Relaxed structures: Fm-3m CdO(100) on Imm2 SrSi6N8(100)

4 cells of CdO(100) on 1 of SrSi6N8(100), with [001] along [001]; the film is strained by +2.1% and −1.5% in the plane and +0.0% along its normal. The learned potential PET-MAD placed the film on the substrate, for up to three pairs of terminations. DFT then relaxed up to 6 Å on each side of the interface, with the rest of the substrate held and the rest of the film rigid, and the same atoms of each slab alone.

The interface (40 Cd, 40 N, 40 O, 30 Si and 5 Sr atoms), relaxed in r2SCAN+rVV10:
155
Lattice="4.8067 0 0 0 9.2684 0 0 0 56" pbc="T T F"
N 0.351 4.637 6.595
N 3.149 2.546 7.414
Si 4.588 3.321 7.388
Si 4.583 5.946 7.394
N 3.149 6.727 7.414
Si 2.374 3.364 8.69
Si 2.373 5.908 8.69
N 0.699 2.849 8.776
N 0.699 6.42 8.78
Sr 4.745 9.264 9.053
N 3.056 2.812 10.234
N 3.057 6.452 10.236
Si 4.763 3.138 10.382
Si 4.765 6.125 10.384
N 2.616 9.266 10.414
N 0.305 4.631 11.038
Si 2.351 1.507 11.13
Si 2.351 7.758 11.13
N 0.641 1.814 11.286
N 0.641 7.451 11.289
Si 4.715 1.177 12.724
N 3.054 1.702 12.724
Sr 2.403 4.634 12.724
N 3.054 7.567 12.724
Si 4.715 8.091 12.724
N 0.646 1.829 14.155
N 0.646 7.439 14.155
Si 2.349 1.487 14.324
Si 2.349 7.781 14.324
N 0.268 4.634 14.362
N 2.671 0 15.018
Si 4.753 3.147 15.056
Si 4.753 6.121 15.056
N 3.05 2.805 15.224
N 3.05 6.463 15.224
Sr 0 0 16.656
N 0.65 2.933 16.656
Si 2.312 3.457 16.656
Si 2.312 5.812 16.656
N 0.65 6.336 16.656
N 3.05 2.805 18.087
N 3.05 6.463 18.087
N 2.671 0 18.293
Si 4.753 3.147 18.256
Si 4.753 6.121 18.256
N 0.268 4.634 18.95
Si 2.349 1.487 18.987
Si 2.349 7.781 18.987
N 0.646 1.829 19.156
N 0.646 7.439 19.156
Si 4.715 1.177 20.587
N 3.054 1.702 20.587
Sr 2.403 4.634 20.587
N 3.054 7.567 20.587
Si 4.715 8.091 20.587
N 0.644 1.818 22.016
N 0.644 7.45 22.015
Si 2.356 1.513 22.193
Si 2.356 7.755 22.193
N 0.328 4.634 22.313
N 2.634 0 22.899
Si 4.768 3.135 22.963
Si 4.768 6.133 22.963
N 3.059 2.824 23.075
N 3.058 6.444 23.075
Sr 0.047 0 24.194
N 0.693 2.763 24.525
N 0.693 6.505 24.525
Si 2.323 3.406 24.588
Si 2.323 5.861 24.588
N 3.107 2.645 25.876
N 3.107 6.623 25.876
Si 4.724 3.053 26.08
Si 4.723 6.215 26.08
N 0.342 4.634 26.499
O 0.394 2.092 27.381
O 0.394 7.177 27.38
Cd 2.57 2.363 28.019
Cd 2.57 6.905 28.019
Cd 0.186 0 28.145
O 2.656 0 28.314
Cd 0.27 4.634 28.585
O 2.68 4.634 28.611
O 0.231 0 30.522
Cd 2.628 0 30.556
O 2.628 2.283 30.617
O 2.628 6.984 30.617
Cd 0.223 2.272 30.718
O 0.244 4.634 30.737
Cd 2.647 4.634 30.746
Cd 0.223 6.995 30.718
Cd 0.23 0 33.005
O 2.633 0 33.005
O 0.23 2.317 33.005
Cd 2.633 2.317 33.005
Cd 0.23 4.634 33.005
O 2.633 4.634 33.005
O 0.23 6.951 33.005
Cd 2.633 6.951 33.005
O 0.23 0 35.358
Cd 2.633 0 35.358
Cd 0.23 2.317 35.358
O 2.633 2.317 35.358
O 0.23 4.634 35.358
Cd 2.633 4.634 35.358
Cd 0.23 6.951 35.358
O 2.633 6.951 35.358
Cd 0.23 0 37.711
O 2.633 0 37.711
O 0.23 2.317 37.711
Cd 2.633 2.317 37.711
Cd 0.23 4.634 37.711
O 2.633 4.634 37.711
O 0.23 6.951 37.711
Cd 2.633 6.951 37.711
O 0.23 0 40.065
Cd 2.633 0 40.065
Cd 0.23 2.317 40.065
O 2.633 2.317 40.065
O 0.23 4.634 40.065
Cd 2.633 4.634 40.065
Cd 0.23 6.951 40.065
O 2.633 6.951 40.065
Cd 0.23 0 42.418
O 2.633 0 42.418
O 0.23 2.317 42.418
Cd 2.633 2.317 42.418
Cd 0.23 4.634 42.418
O 2.633 4.634 42.418
O 0.23 6.951 42.418
Cd 2.633 6.951 42.418
O 0.23 0 44.771
Cd 2.633 0 44.771
Cd 0.23 2.317 44.771
O 2.633 2.317 44.771
O 0.23 4.634 44.771
Cd 2.633 4.634 44.771
Cd 0.23 6.951 44.771
O 2.633 6.951 44.771
O 2.632 0 47.094
O 0.229 2.317 47.094
Cd 2.634 2.315 47.104
Cd 0.23 4.632 47.104
O 2.632 4.634 47.094
Cd 2.634 6.949 47.104
O 0.229 6.951 47.094
Cd 0.23 9.267 47.104
Cd 0.233 2.316 49.422
O 2.632 2.316 49.43
O 0.229 4.633 49.43
Cd 2.636 4.633 49.422
Cd 0.233 6.95 49.422
O 2.632 6.95 49.43
O 0.229 9.267 49.43
Cd 2.636 9.267 49.422

The strained slab of Fm-3m CdO(100) alone (40 Cd and 40 O atoms), relaxed in r2SCAN+rVV10:
80
Lattice="4.8067 0 0 0 9.2684 0 0 0 34.56" pbc="T T F"
Cd 0.225 0 6.748
O 2.627 0 6.73
O 0.224 2.317 6.73
Cd 2.628 2.317 6.748
Cd 0.225 4.634 6.748
O 2.628 4.634 6.73
O 0.224 6.951 6.73
Cd 2.628 6.951 6.748
O 0.224 0 9.067
Cd 2.628 0 9.065
Cd 0.225 2.317 9.065
O 2.628 2.317 9.067
O 0.225 4.635 9.067
Cd 2.628 4.634 9.065
Cd 0.225 6.951 9.065
O 2.628 6.951 9.067
Cd 0.225 0 11.396
O 2.628 0 11.396
O 0.225 2.317 11.396
Cd 2.628 2.317 11.396
Cd 0.225 4.635 11.396
O 2.628 4.635 11.396
O 0.225 6.952 11.396
Cd 2.628 6.952 11.396
O 0.225 0 13.75
Cd 2.628 0 13.75
Cd 0.225 2.317 13.75
O 2.628 2.317 13.75
O 0.225 4.635 13.75
Cd 2.628 4.635 13.75
Cd 0.225 6.952 13.75
O 2.628 6.952 13.75
Cd 0.225 0 16.103
O 2.628 0 16.103
O 0.225 2.317 16.103
Cd 2.628 2.317 16.103
Cd 0.225 4.635 16.103
O 2.628 4.635 16.103
O 0.225 6.952 16.103
Cd 2.628 6.952 16.103
O 0.225 0 18.456
Cd 2.628 0 18.456
Cd 0.225 2.317 18.456
O 2.628 2.317 18.456
O 0.225 4.635 18.456
Cd 2.628 4.635 18.456
Cd 0.225 6.952 18.456
O 2.628 6.952 18.456
Cd 0.225 0 20.81
O 2.628 0 20.81
O 0.225 2.317 20.81
Cd 2.628 2.317 20.81
Cd 0.225 4.635 20.81
O 2.628 4.635 20.81
O 0.225 6.952 20.81
Cd 2.628 6.952 20.81
O 0.225 0 23.163
Cd 2.628 0 23.163
Cd 0.225 2.317 23.163
O 2.628 2.317 23.163
O 0.225 4.635 23.163
Cd 2.628 4.635 23.163
Cd 0.225 6.952 23.163
O 2.628 6.952 23.163
O 2.627 0.001 25.486
O 0.224 2.318 25.486
Cd 2.628 2.316 25.496
Cd 0.225 4.633 25.496
O 2.627 4.635 25.486
O 0.224 6.952 25.486
Cd 2.628 6.95 25.496
Cd 0.225 9.267 25.496
O 0.224 0 27.821
Cd 2.631 -0.001 27.814
Cd 0.228 2.317 27.814
O 2.627 2.317 27.821
O 0.224 4.634 27.821
Cd 2.631 4.634 27.814
Cd 0.228 6.951 27.814
O 2.627 6.951 27.821
